Relaxed surfaces of NC19 (P-1)

Miller indices refer to the conventional cell with roughly a = 12.2 Å, b = 17.0 Å, c = 6.1 Å, alpha = 35.6°, beta = 78.4°, gamma = 90.0°. A slab's termination, or an adsorbate's site, needn't be the most stable one. Unless it was free, the lattice is the bulk crystal's, which may come from another functional.

A (010) slab (152 C and 8 N atoms), relaxed in r2SCAN+rVV10 with the first 80 atoms held:
160
Lattice="6.0524 0 0 -2.4924 11.979 0 0 0 31.3027" pbc="T T F"
C 5.724 1.191 11.287
C 5.222 3.587 11.287
C 4.716 5.984 11.279
C 4.217 8.372 11.283
C 3.729 10.772 11.285
C 0.493 0.114 11.685
C -0.007 2.505 11.687
C -0.511 4.905 11.681
C -0.997 7.3 11.691
C -1.508 9.691 11.684
C 1.635 0.352 12.479
C 1.135 2.742 12.482
C 0.643 5.145 12.483
C 0.132 7.536 12.475
C -0.353 9.931 12.486
C 1.956 1.666 12.879
C 1.459 4.064 12.882
C 0.971 6.464 12.884
C 0.472 8.852 12.888
C -0.034 11.248 12.88
C 3.104 1.904 13.676
C 2.601 4.306 13.678
C 2.107 6.702 13.679
C 1.609 9.087 13.681
C 1.111 11.482 13.674
C 3.93 0.831 14.074
C 3.429 3.218 14.079
C 2.923 5.627 14.075
N 2.421 8.012 14.083
C 1.932 10.399 14.073
C 5.078 1.073 14.867
C 4.579 3.453 14.873
C 4.079 5.846 14.874
C 3.562 8.249 14.867
C 3.079 10.659 14.871
C 5.401 2.382 15.262
C 4.892 4.783 15.265
C 4.382 7.178 15.262
C 3.888 9.559 15.26
C 3.402 11.959 15.259
N 0.489 2.619 16.038
C 0.992 0.237 16.057
C -0.002 5.005 16.061
C -0.521 7.414 16.053
C -1.018 9.8 16.052
C 1.311 1.554 16.45
C 0.816 3.925 16.453
C 0.309 6.327 16.453
C -0.194 8.727 16.45
C -0.689 11.128 16.451
C 2.44 1.789 17.241
C 1.945 4.16 17.244
C 1.452 6.565 17.244
C 0.958 8.966 17.244
C 0.454 11.366 17.242
C 3.258 0.709 17.633
C 2.264 5.477 17.637
C 1.781 7.893 17.642
C 1.285 10.279 17.642
N 2.767 3.095 17.657
C 4.416 0.931 18.43
C 3.907 3.332 18.432
C 3.414 5.734 18.435
C 2.928 8.133 18.435
C 2.434 10.515 18.433
C 4.729 2.261 18.822
C 4.231 4.641 18.828
C 3.737 7.034 18.824
C 3.254 9.444 18.828
C 2.737 11.847 18.821
C 0.333 0.087 19.619
C -0.173 2.496 19.616
C -0.674 4.883 19.621
C -1.168 7.294 19.621
N -1.658 9.681 19.611
C 0.655 1.408 20.017
C 0.152 3.809 20.019
C -0.347 6.211 20.021
C -0.845 8.606 20.014
C -1.343 10.991 20.015
C 2.781 9.412 6.687
C 3.752 4.452 6.799
C 3.361 6.956 6.752
N 2.307 11.734 6.759
C 4.192 2.05 6.886
C 4.067 5.818 7.011
C 3.584 8.301 6.995
C 3.163 10.717 7.033
C 5.149 1.007 7.097
C 4.603 3.39 7.106
C -0.185 3.683 7.748
C -0.713 6.093 7.728
C -1.212 8.523 7.729
C -1.665 10.935 7.747
C 0.334 1.294 7.76
N 1.166 0.245 8.135
C 0.665 2.623 8.111
C 0.138 5.022 8.095
C -0.379 7.42 8.088
C -0.852 9.841 8.104
C 2.308 0.48 8.892
C 1.814 2.882 8.887
C 1.304 5.276 8.877
C 0.801 7.662 8.869
C 0.315 10.06 8.879
C 2.631 1.799 9.273
C 2.126 4.192 9.272
C 1.627 6.59 9.267
C 1.128 8.983 9.26
C 0.627 11.376 9.278
C 3.764 2.034 10.084
C 3.261 4.444 10.084
N 2.762 6.826 10.074
C 2.269 9.205 10.075
C 1.771 11.615 10.08
C 4.583 0.953 10.483
C 4.083 3.359 10.487
C 3.579 5.754 10.48
C 3.084 8.131 10.477
C 2.593 10.527 10.48
C 1.798 1.655 20.816
C 1.301 4.048 20.826
C 0.796 6.44 20.824
C 0.29 8.84 20.812
C -0.204 11.23 20.809
C 2.612 0.573 21.209
C 2.125 2.973 21.225
C 1.623 5.362 21.231
C 1.109 7.756 21.218
C 0.619 10.156 21.213
C 3.759 0.813 22.015
C 3.272 3.21 22.032
C 2.768 5.602 22.038
C 2.253 7.994 22.029
C 1.748 10.392 22.012
C 4.092 2.125 22.424
C 3.596 4.527 22.435
C 3.082 6.924 22.438
C 2.562 9.312 22.422
C 2.074 11.708 22.41
C 5.248 2.349 23.227
C 4.751 4.768 23.241
C 4.234 7.182 23.235
C 3.701 9.561 23.211
C 3.214 11.933 23.204
N -2.051 10.86 23.549
C 0.019 1.254 23.603
C -0.488 3.673 23.632
C -0.991 6.097 23.632
C -1.494 8.515 23.6
C -0.795 11.12 24.169
C -0.238 8.77 24.308
C 1.249 1.516 24.359
C 2.116 0.396 24.528
C 0.697 3.921 24.471
C 0.208 6.347 24.452
C 0.124 10.143 24.47
C 1.474 2.798 24.729
C 0.496 7.693 24.675
C 0.911 5.23 24.811

A (010) slab (152 C and 8 N atoms), relaxed in r2SCAN+rVV10 with the first 80 atoms held:
160
Lattice="6.0524 0 0 -2.4924 11.979 0 0 0 31.3027" pbc="T T F"
C 5.724 1.191 11.287
C 5.222 3.587 11.287
C 4.716 5.984 11.279
C 4.217 8.372 11.283
C 3.729 10.772 11.285
C 0.493 0.114 11.685
C -0.007 2.505 11.687
C -0.511 4.905 11.681
C -0.997 7.3 11.691
C -1.508 9.691 11.684
C 1.635 0.352 12.479
C 1.135 2.742 12.482
C 0.643 5.145 12.483
C 0.132 7.536 12.475
C -0.353 9.931 12.486
C 1.956 1.666 12.879
C 1.459 4.064 12.882
C 0.971 6.464 12.884
C 0.472 8.852 12.888
C -0.034 11.248 12.88
C 3.104 1.904 13.676
C 2.601 4.306 13.678
C 2.107 6.702 13.679
C 1.609 9.087 13.681
C 1.111 11.482 13.674
C 3.93 0.831 14.074
C 3.429 3.218 14.079
C 2.923 5.627 14.075
N 2.421 8.012 14.083
C 1.932 10.399 14.073
C 5.078 1.073 14.867
C 4.579 3.453 14.873
C 4.079 5.846 14.874
C 3.562 8.249 14.867
C 3.079 10.659 14.871
C 5.401 2.382 15.262
C 4.892 4.783 15.265
C 4.382 7.178 15.262
C 3.888 9.559 15.26
C 3.402 11.959 15.259
N 0.489 2.619 16.038
C 0.992 0.237 16.057
C -0.002 5.005 16.061
C -0.521 7.414 16.053
C -1.018 9.8 16.052
C 1.311 1.554 16.45
C 0.816 3.925 16.453
C 0.309 6.327 16.453
C -0.194 8.727 16.45
C -0.689 11.128 16.451
C 2.44 1.789 17.241
C 1.945 4.16 17.244
C 1.452 6.565 17.244
C 0.958 8.966 17.244
C 0.454 11.366 17.242
C 3.258 0.709 17.633
C 2.264 5.477 17.637
C 1.781 7.893 17.642
C 1.285 10.279 17.642
N 2.767 3.095 17.657
C 4.416 0.931 18.43
C 3.907 3.332 18.432
C 3.414 5.734 18.435
C 2.928 8.133 18.435
C 2.434 10.515 18.433
C 4.729 2.261 18.822
C 4.231 4.641 18.828
C 3.737 7.034 18.824
C 3.254 9.444 18.828
C 2.737 11.847 18.821
C 0.333 0.087 19.619
C -0.173 2.496 19.616
C -0.674 4.883 19.621
C -1.168 7.294 19.621
N -1.658 9.681 19.611
C 0.655 1.408 20.017
C 0.152 3.809 20.019
C -0.347 6.211 20.021
C -0.845 8.606 20.014
C -1.343 10.991 20.015
C 3.308 6.96 6.749
C 2.757 9.398 6.747
C 4.26 2.045 6.786
C 3.808 4.495 6.755
N 2.304 11.721 6.765
C 4.599 3.389 7.045
C 4.075 5.836 7.008
C 3.582 8.293 7.029
C 5.164 1.003 7.075
C 3.151 10.71 7.061
C -0.201 3.681 7.742
C -0.715 6.1 7.736
C -1.208 8.524 7.737
C 0.34 1.292 7.755
C -1.663 10.932 7.751
N 1.173 0.245 8.127
C 0.655 2.619 8.109
C 0.123 5.021 8.102
C -0.377 7.424 8.098
C -0.847 9.84 8.104
C 2.313 0.481 8.888
C 1.808 2.882 8.888
C 1.294 5.273 8.885
C 0.8 7.662 8.878
C 0.319 10.061 8.879
C 2.627 1.799 9.276
C 2.118 4.191 9.277
C 1.622 6.587 9.274
C 1.127 8.983 9.266
C 0.631 11.377 9.277
C 3.764 2.035 10.083
C 3.257 4.443 10.085
N 2.759 6.823 10.079
C 2.269 9.205 10.08
C 1.772 11.616 10.08
C 4.583 0.954 10.483
C 4.081 3.359 10.487
C 3.577 5.753 10.481
C 3.082 8.129 10.481
C 2.592 10.527 10.482
C 1.8 1.655 20.812
C 1.304 4.049 20.821
C 0.798 6.44 20.82
C 0.292 8.84 20.809
C -0.203 11.231 20.805
C 2.615 0.574 21.203
C 2.129 2.974 21.218
C 1.627 5.363 21.224
C 1.113 7.757 21.211
C 0.623 10.156 21.207
C 3.767 0.814 22.004
C 3.278 3.211 22.021
C 2.775 5.603 22.026
C 2.262 7.995 22.016
C 1.756 10.393 21.999
C 4.1 2.126 22.412
C 3.602 4.527 22.423
C 3.092 6.925 22.422
C 2.574 9.313 22.405
C 2.084 11.71 22.394
C 5.257 2.35 23.212
C 4.759 4.768 23.227
C 4.245 7.183 23.218
C 3.714 9.562 23.191
C 3.225 11.935 23.185
N -2.041 10.861 23.531
C 0.03 1.257 23.586
C -0.477 3.675 23.614
C -0.982 6.097 23.614
C -1.482 8.515 23.586
C -0.796 11.119 24.17
C 1.261 1.517 24.34
C -0.233 8.77 24.308
C 0.717 3.924 24.439
C 0.22 6.349 24.426
C 2.116 0.395 24.528
C 0.113 10.14 24.49
C 1.493 2.802 24.701
C 0.504 7.69 24.668
C 0.937 5.235 24.774

A (010) slab (152 C and 8 N atoms), relaxed in r2SCAN+rVV10:
160
Lattice="6.0524 0 0 -2.4924 11.979 0 0 0 31.2877" pbc="T T F"
C 4.177 0.781 6.697
C 3.647 3.233 6.715
C 3.114 5.678 6.747
C 2.114 10.321 6.722
C 2.565 8.087 6.751
C 4.445 2.132 6.983
C 3.932 4.556 7.013
C 3.449 6.985 7.033
C 2.488 11.686 7.002
N 3.025 9.348 7.077
C -0.369 2.399 7.725
C -0.871 4.805 7.735
C -1.352 7.211 7.727
C -1.815 9.6 7.747
C -2.34 11.977 7.72
C 0.467 1.316 8.088
C -0.041 3.722 8.103
C -0.534 6.131 8.092
C -0.997 8.524 8.1
C -1.494 10.913 8.1
C 1.623 1.581 8.876
N 1.117 3.962 8.885
C 0.634 6.349 8.874
C 0.158 8.759 8.879
C -0.344 11.159 8.882
C 2.458 0.505 9.278
C 1.939 2.895 9.27
C 1.446 5.269 9.269
C 0.972 7.669 9.273
C 0.475 10.078 9.275
C 3.599 0.737 10.08
C 3.082 3.129 10.074
C 2.587 5.51 10.074
C 2.11 7.911 10.077
C 1.616 10.315 10.079
C 3.911 2.052 10.478
C 3.419 4.441 10.485
C 2.92 6.829 10.477
C 2.432 9.233 10.477
C 1.93 11.632 10.48
C 5.064 2.29 11.283
C 4.555 4.678 11.275
C 4.072 7.071 11.282
C 3.57 9.472 11.277
C 3.068 11.867 11.281
C -0.171 1.208 11.681
C -0.662 3.608 11.684
C -1.157 5.992 11.684
C -1.66 8.39 11.676
C -2.164 10.788 11.677
C 0.972 1.449 12.478
C 0.477 3.845 12.48
C -0.018 6.23 12.479
C -0.516 8.625 12.471
C -1.017 11.026 12.475
C 1.8 0.362 12.878
C 1.294 2.77 12.876
N 0.795 5.155 12.88
C 0.305 7.542 12.871
C -0.19 9.952 12.871
C 2.951 0.596 13.672
C 2.449 2.989 13.673
C 1.933 5.392 13.663
C 1.451 7.802 13.668
C 0.958 10.195 13.665
C 3.264 1.925 14.064
C 2.755 4.32 14.059
C 2.26 6.704 14.057
C 1.775 9.103 14.057
C 1.28 11.504 14.06
C 3.903 4.557 14.849
C 3.407 6.944 14.849
N 2.422 11.741 14.835
C 4.422 2.148 14.859
C 2.924 9.359 14.854
C 4.733 3.47 15.25
C 4.231 5.87 15.247
C 3.736 8.271 15.247
C 3.244 10.677 15.246
C 5.24 1.068 15.25
C 0.316 1.302 16.041
C -0.176 3.708 16.04
C -0.671 6.109 16.041
C -1.173 8.509 16.038
C -1.68 10.911 16.037
C 0.636 2.62 16.434
C 0.153 5.035 16.439
C -0.343 7.422 16.438
C -0.862 9.831 16.429
N 1.138 0.238 16.453
C 2.28 0.475 17.228
C 1.785 2.876 17.231
C 1.3 5.275 17.231
C 0.805 7.659 17.229
C 0.296 10.054 17.224
C 2.602 1.784 17.623
C 2.109 4.177 17.62
C 1.627 6.587 17.625
C 1.111 8.99 17.615
C 0.61 11.383 17.616
C 3.75 2.027 18.417
C 3.255 4.437 18.417
N 2.765 6.824 18.408
C 2.266 9.209 18.412
C 1.76 11.617 18.41
C 4.577 0.953 18.813
C 4.076 3.355 18.816
C 3.578 5.749 18.809
C 3.083 8.134 18.807
C 2.588 10.53 18.809
C 5.724 1.191 19.611
C 5.22 3.589 19.612
C 4.717 5.987 19.604
C 4.222 8.371 19.603
C 3.731 10.771 19.606
C 0.492 0.112 20.007
C -0.01 2.507 20.01
C -0.512 4.908 20.006
C -0.995 7.301 20.012
C -1.504 9.689 20.005
C 1.63 0.347 20.808
C 1.128 2.746 20.811
C 0.64 5.15 20.811
C 0.141 7.538 20.803
C -0.351 9.927 20.81
C 1.944 1.664 21.208
C 1.45 4.068 21.211
C 0.973 6.469 21.213
C 0.478 8.85 21.214
C -0.039 11.243 21.207
C 3.085 1.901 22.012
C 2.588 4.31 22.015
C 2.114 6.71 22.019
C 1.621 9.084 22.017
C 1.102 11.474 22.01
C 3.904 0.82 22.405
C 3.402 3.22 22.409
C 2.926 5.63 22.414
N 2.443 8.017 22.403
C 1.937 10.398 22.411
C 5.054 1.066 23.187
C 4.557 3.455 23.188
C 4.094 5.848 23.195
C 3.601 8.257 23.185
C 3.093 10.663 23.199
C 5.375 2.379 23.541
C 5.9 0.002 23.568
C 4.912 4.768 23.561
C 4.431 7.174 23.553
C 3.929 9.58 23.562
N 0.535 2.631 24.211
C 1.072 0.293 24.286
C 0.111 4.994 24.255
C -0.372 7.423 24.275
C -0.885 9.847 24.304
C 0.995 3.892 24.537
C 0.446 6.301 24.541
C 1.446 1.658 24.565
C -0.087 8.746 24.573
C -0.617 11.198 24.59

A (110) slab (152 C and 8 N atoms), relaxed in r2SCAN+rVV10 with the first 60 atoms held:
160
Lattice="6.0524 0 0 -0.8645 17.6319 0 0 0 26.1904" pbc="T T F"
C 1.626 6.612 10.72
C 4.422 1.383 10.791
C 5.877 3.334 10.943
C 3.081 8.556 10.883
C 4.544 10.513 11.049
C 1.3 5.298 11.098
C -0.034 12.469 11.213
N 2.767 7.236 11.251
C 4.217 9.186 11.424
C 1.438 14.428 11.375
C 2.908 16.376 11.536
C -0.353 11.148 11.594
C 5.24 0.686 11.705
C 1.111 13.095 11.755
C 0.636 2.631 11.862
C 2.585 15.061 11.911
C 2.109 4.583 12.019
N 4.049 16.995 12.061
C 0.317 1.311 12.243
C 3.579 6.548 12.171
C 5.056 8.505 12.347
C 1.786 3.279 12.394
C 3.256 5.232 12.55
C 0.472 10.457 12.515
C 4.716 7.175 12.711
C 1.932 12.4 12.677
C 3.402 14.353 12.832
C 0.132 9.127 12.879
C 4.871 16.321 12.983
C 1.609 11.084 13.056
N 1.139 0.637 13.166
C 3.079 13.049 13.207
C 2.603 2.571 13.316
C 4.552 15.001 13.364
C 4.077 4.537 13.471
C -0.052 16.946 13.522
C 5.541 6.484 13.633
C 2.28 1.256 13.69
C 0.971 8.446 13.802
C 3.75 3.204 13.852
C 5.222 5.163 14.013
N 2.421 10.396 13.975
C 3.888 12.334 14.129
C 0.643 7.119 14.178
C 2.107 9.076 14.343
C -0.689 14.298 14.283
C 0.766 16.249 14.435
C 3.562 11.02 14.506
C 3.101 0.565 14.597
C 5.035 12.965 14.666
C 4.577 2.515 14.767
C 0.454 14.925 14.821
C -0.007 4.468 14.935
C 1.924 16.867 14.986
C 4.251 1.192 15.138
C 1.459 6.425 15.098
C 5.724 3.146 15.309
C 2.923 8.385 15.257
C 4.382 10.331 15.417
C 1.135 5.097 15.475
C 3.3 8.736 6.606
N 4.682 10.749 6.715
C 0.037 12.647 6.905
C 3.03 7.58 6.951
C 4.409 9.5 7.036
C 1.562 14.625 7.078
C -0.253 11.324 7.227
C 3.043 16.607 7.248
C 1.172 13.324 7.346
C 5.402 0.986 7.408
C 2.684 15.299 7.525
N 0.764 2.888 7.58
C 4.157 17.306 7.685
C 2.154 4.827 7.754
C 3.712 6.717 7.813
C 0.499 1.602 7.904
C 5.218 8.694 7.949
C 1.871 3.476 8.066
C 0.622 10.63 8.127
C 3.348 5.396 8.19
C 4.887 7.363 8.316
C 2.072 12.599 8.273
C 3.558 14.558 8.443
C 0.308 9.308 8.497
C 5.02 16.535 8.613
C 1.762 11.274 8.652
C 1.323 0.837 8.799
C 3.22 13.236 8.804
C 2.766 2.774 8.959
C 4.692 15.203 8.974
C 4.23 4.715 9.098
C 5.72 6.663 9.242
C 0.115 17.15 9.158
C 2.464 1.454 9.34
C 1.129 8.616 9.417
C 3.909 3.398 9.486
C 5.38 5.345 9.627
C 2.593 10.576 9.579
C 4.049 12.538 9.735
C 0.809 7.298 9.793
C -0.537 14.496 9.906
C 2.265 9.247 9.96
C 3.73 11.212 10.12
C 0.936 16.442 10.087
C 3.28 0.759 10.254
C 5.192 13.17 10.281
C 4.738 2.706 10.407
C 0.608 15.12 10.455
C 0.153 4.665 10.558
C 2.086 17.071 10.629
C 2.595 7.06 15.64
C -0.183 12.272 15.58
C 1.281 14.22 15.741
C 4.058 9.016 15.797
C 2.732 16.183 15.899
C -0.511 10.956 15.955
C 5.077 0.499 16.072
C 0.97 12.893 16.119
C 0.498 2.448 16.24
C 2.412 14.858 16.278
C 1.957 4.405 16.41
C 3.875 16.814 16.446
C 0.171 1.121 16.623
C 3.41 6.373 16.574
C 4.867 8.332 16.719
C 1.638 3.075 16.789
C 0.315 10.256 16.887
C 3.09 5.049 16.959
C 4.543 7.021 17.109
C 1.803 12.201 17.051
C 3.232 14.176 17.199
C -0.043 8.946 17.259
C 1.468 10.874 17.434
C 4.679 16.113 17.365
C 0.987 0.41 17.558
C 2.941 12.856 17.585
C 2.465 2.377 17.728
N 4.341 14.817 17.695
C 3.926 4.368 17.893
C -0.226 16.709 17.918
C 5.412 6.372 18.03
C 2.138 1.046 18.108
C 0.767 8.195 18.177
C 3.6 3.033 18.271
C 5.08 5.043 18.415
C 2.307 10.1 18.401
N 0.463 6.924 18.53
C 3.812 12.105 18.498
C 5.232 14.068 18.521
C 1.902 8.816 18.675
C 3.396 10.859 18.787
C 0.655 15.961 18.829
C 5.026 12.756 18.875
C 0.342 14.586 19.034
C 3.008 0.32 19.074
C 4.425 2.28 19.218
C 5.787 4.236 19.303
C 1.706 16.665 19.285
C 4.116 0.994 19.555
C 5.504 3.08 19.626

A (021) slab (152 C and 8 N atoms), relaxed in r2SCAN+rVV10:
160
Lattice="10.0793 0 0 -2.9928 11.8639 0 0 0 23.6345" pbc="T T F"
C 5.127 3.802 6.253
C 5.658 1.351 6.353
C 4.371 6.189 6.414
C 3.007 10.757 6.63
C 5.801 2.691 6.691
C 5.174 5.09 6.715
C -0.412 6.086 6.699
C 3.532 8.521 6.681
C 6.313 0.272 6.843
N 0.133 3.78 6.787
C -1.002 8.535 6.788
C -1.745 10.929 6.832
C 0.598 1.449 6.882
C 4.465 7.456 6.885
C -0.27 7.414 7.11
C 3.869 9.792 7.082
C 1.465 0.389 7.209
C 0.918 2.781 7.233
C 0.395 5.049 7.177
C -0.908 9.85 7.155
C 7.39 0.543 7.799
C 6.778 2.94 7.766
C 6.174 5.339 7.766
C 5.576 7.74 7.799
N 5.015 10.081 7.875
C 2.593 0.645 8.107
C 2.018 3.016 8.128
C 1.436 5.362 8.116
C 0.788 7.722 8.106
C 0.184 10.117 8.112
C 7.564 1.869 8.272
C 6.947 4.257 8.259
C 6.367 6.657 8.263
C 5.807 9.041 8.295
C 5.214 11.37 8.299
C 2.823 1.953 8.581
C 2.248 4.321 8.594
C 1.606 6.676 8.589
C 0.968 9.044 8.584
C 0.392 11.437 8.575
C 8.549 2.129 9.259
C 7.939 4.508 9.258
C 7.359 6.896 9.251
C 6.794 9.279 9.262
C 6.196 11.629 9.267
C 3.846 2.206 9.537
C 3.252 4.576 9.548
C 1.412 11.687 9.537
C 2.614 6.938 9.564
C 1.985 9.304 9.556
C 9.361 1.073 9.743
C 8.742 3.45 9.746
C 8.148 5.82 9.743
C 7.567 8.209 9.738
N 6.992 10.579 9.743
C 4.629 1.138 10.015
C 4.052 3.522 10.025
C 3.436 5.882 10.04
C 2.801 8.25 10.04
C 2.201 10.62 10.024
C 0.28 1.339 10.716
C -0.329 3.707 10.719
C -0.925 6.071 10.719
C -1.512 8.446 10.716
C -2.106 10.826 10.709
C 5.628 1.398 10.984
C 5.047 3.777 10.993
C 4.441 6.132 11.001
C 3.82 8.5 10.996
C 3.217 10.877 10.987
C 1.079 0.27 11.191
C 0.472 2.638 11.191
C -0.13 5.014 11.2
C -0.731 7.392 11.193
C -1.315 9.766 11.191
C 6.422 0.327 11.471
C 5.835 2.716 11.469
N 5.239 5.079 11.468
C 4.632 7.44 11.477
C 4.023 9.821 11.474
C 2.086 0.524 12.161
C 1.477 2.906 12.158
N 0.87 5.266 12.166
C 0.274 7.63 12.166
C -0.313 10.019 12.164
C 7.425 0.58 12.444
C 6.84 2.954 12.441
C 6.239 5.332 12.435
C 5.637 7.708 12.443
C 5.03 10.076 12.444
C 2.289 1.846 12.639
C 1.668 4.214 12.634
C 1.062 6.569 12.641
C -0.101 11.332 12.647
C 0.481 8.948 12.65
C 7.621 1.9 12.919
C 7.034 4.275 12.915
C 6.438 6.639 12.915
C 5.829 9.007 12.918
C 5.222 11.383 12.926
C 3.308 2.096 13.595
C 2.673 4.463 13.594
C 2.057 6.823 13.609
C 1.48 9.207 13.62
C 0.916 11.59 13.61
C 8.621 2.137 13.897
C 8.04 4.526 13.891
C 7.447 6.895 13.888
C 6.827 9.273 13.892
N 6.204 11.63 13.892
C 4.124 1.042 14.079
C 3.495 3.408 14.07
C 2.857 5.77 14.087
C 2.263 8.14 14.098
C 1.704 10.523 14.097
C 9.394 1.067 14.373
C 8.83 3.45 14.383
C 8.249 5.838 14.377
C 7.639 8.217 14.375
C 7 10.581 14.368
C 4.503 3.67 15.045
C 3.861 6.025 15.041
C 5.141 1.302 15.05
C 3.286 8.393 15.053
C 2.725 10.773 15.059
C 0.302 1.305 15.34
C -2.098 10.84 15.335
C -0.258 3.688 15.372
C -0.838 6.088 15.375
C -1.455 8.477 15.363
C 5.925 0.229 15.522
C 5.321 2.624 15.529
C 4.673 4.984 15.518
C 4.091 7.329 15.506
C 3.516 9.701 15.528
N 1.094 0.265 15.759
C 0.533 2.606 15.835
C -1.281 9.802 15.835
C -0.065 5.007 15.869
C -0.669 7.406 15.868
C 5.191 7.565 16.401
C 4.644 9.957 16.426
C 7.017 0.495 16.48
C 6.379 2.932 16.524
C 5.714 5.297 16.458
C 2.24 0.554 16.553
C 1.644 2.89 16.749
C 7.111 1.811 16.847
N 5.976 6.566 16.848
C 5.511 8.896 16.753
C -0.204 10.074 16.791
C 4.861 11.28 16.803
C 6.521 4.26 16.935
C 0.935 5.255 16.919
C 0.308 7.654 16.943
C 2.577 1.825 16.954
C 0.109 11.452 17.005
C 1.738 4.157 17.22
C 0.451 8.995 17.281
C 0.982 6.544 17.382

A (021) slab (152 C and 8 N atoms), relaxed in r2SCAN+rVV10:
160
Lattice="10.0793 0 0 -2.9928 11.8639 0 0 0 23.6345" pbc="T T F"
C 5.171 3.8 6.326
C 5.71 1.352 6.412
C 4.432 6.189 6.462
C 3.097 10.762 6.641
C 0.63 1.476 6.744
N 0.106 3.791 6.687
C -0.467 6.093 6.676
C -1.095 8.531 6.743
C 3.622 8.537 6.688
C 5.851 2.691 6.751
C 5.228 5.091 6.775
C -1.779 10.915 6.767
C 6.375 0.274 6.886
C 4.525 7.457 6.927
C 1.417 0.386 7.117
C 0.9 2.796 7.128
C 0.346 5.049 7.113
C -0.34 7.418 7.066
C -0.953 9.848 7.119
C 3.947 9.798 7.114
C 6.842 2.943 7.813
C 6.234 5.342 7.818
C 7.445 0.544 7.855
C 5.62 7.738 7.865
N 5.066 10.08 7.939
C 2.536 0.64 8.045
C 1.98 3.02 8.051
C 1.382 5.364 8.059
C 0.73 7.724 8.052
C 0.14 10.117 8.061
C 7.626 1.871 8.32
C 7.011 4.26 8.305
C 6.416 6.656 8.325
C 5.851 9.037 8.364
C 5.264 11.371 8.362
C 2.771 1.951 8.513
C 2.196 4.322 8.533
C 1.55 6.677 8.534
C 0.921 9.044 8.53
C 0.342 11.436 8.516
C 8.613 2.132 9.307
C 8.002 4.51 9.306
C 7.407 6.895 9.314
C 6.842 9.276 9.326
C 6.249 11.63 9.324
C 3.791 2.204 9.477
C 3.195 4.575 9.493
C 2.559 6.937 9.51
C 1.935 9.302 9.502
C 1.362 11.688 9.48
C 9.42 1.075 9.795
C 8.805 3.454 9.794
C 8.204 5.821 9.8
C 7.616 8.207 9.802
N 7.046 10.579 9.802
C 4.576 1.138 9.958
C 3.997 3.52 9.967
C 3.38 5.881 9.985
C 2.747 8.248 9.988
C 2.149 10.62 9.969
C 0.338 1.341 10.767
C -0.271 3.71 10.771
C -0.872 6.072 10.777
C -1.462 8.446 10.777
C -2.054 10.826 10.765
C 5.576 1.398 10.927
C 4.994 3.776 10.934
C 4.386 6.13 10.946
C 3.764 8.498 10.946
C 3.163 10.877 10.933
C 1.135 0.271 11.244
C 0.53 2.64 11.243
C -1.264 9.766 11.249
C -0.074 5.016 11.257
C -0.679 7.392 11.254
C 6.37 0.326 11.414
C 5.784 2.715 11.411
N 5.186 5.078 11.411
C 4.576 7.438 11.426
C 3.967 9.82 11.423
C 2.142 0.526 12.212
C 1.533 2.908 12.209
N 0.923 5.268 12.223
C 0.325 7.631 12.224
C -0.261 10.019 12.22
C 7.373 0.58 12.385
C 6.788 2.954 12.381
C 6.183 5.33 12.378
C 5.579 7.705 12.391
C 4.974 10.074 12.39
C 2.345 1.848 12.689
C 1.723 4.216 12.688
C 1.115 6.57 12.7
C 0.533 8.948 12.708
C -0.046 11.333 12.701
C 7.571 1.9 12.858
C 6.981 4.274 12.857
C 6.38 6.636 12.864
C 5.771 9.004 12.867
C 5.171 11.384 12.87
C 3.362 2.097 13.646
C 2.729 4.465 13.649
C 2.112 6.826 13.668
C 1.533 9.207 13.677
C 0.967 11.59 13.665
C 8.573 2.138 13.833
C 7.984 4.525 13.835
C 7.383 6.892 13.84
C 6.769 9.271 13.84
N 6.15 11.631 13.832
C 4.174 1.044 14.132
C 3.55 3.409 14.124
C 2.914 5.771 14.141
C 2.318 8.141 14.158
C 1.755 10.522 14.155
C 9.347 1.07 14.308
C 8.781 3.451 14.321
C 8.187 5.835 14.328
C 7.576 8.213 14.328
C 6.947 10.58 14.31
C 5.188 1.302 15.104
C 4.559 3.669 15.101
C 3.913 6.024 15.101
C 3.338 8.395 15.122
C 2.774 10.774 15.119
C 0.258 1.309 15.271
C -0.307 3.69 15.309
C -0.902 6.086 15.329
C -1.517 8.474 15.314
C -2.148 10.839 15.273
C 5.969 0.229 15.573
C 5.379 2.622 15.582
C 4.727 4.982 15.576
C 4.129 7.326 15.583
C 3.573 9.705 15.589
N 1.043 0.266 15.696
C 0.489 2.608 15.769
C -0.125 5.004 15.817
C -0.733 7.403 15.822
C -1.336 9.802 15.779
C 2.162 0.548 16.521
C 7.062 0.498 16.515
C 5.763 5.297 16.522
C 5.209 7.55 16.506
C 4.692 9.96 16.518
C 6.449 2.928 16.569
C 1.584 2.888 16.708
C -0.266 10.072 16.748
C 2.487 1.809 16.947
C 7.204 1.814 16.891
C 0.881 5.255 16.86
N 6.003 6.555 16.947
C 0.258 7.655 16.884
C 5.479 8.87 16.89
C 4.895 11.295 16.867
C 6.576 4.253 16.958
C 0.02 11.448 16.993
C 1.677 4.157 17.172
C 0.399 8.994 17.223
C 0.938 6.546 17.308
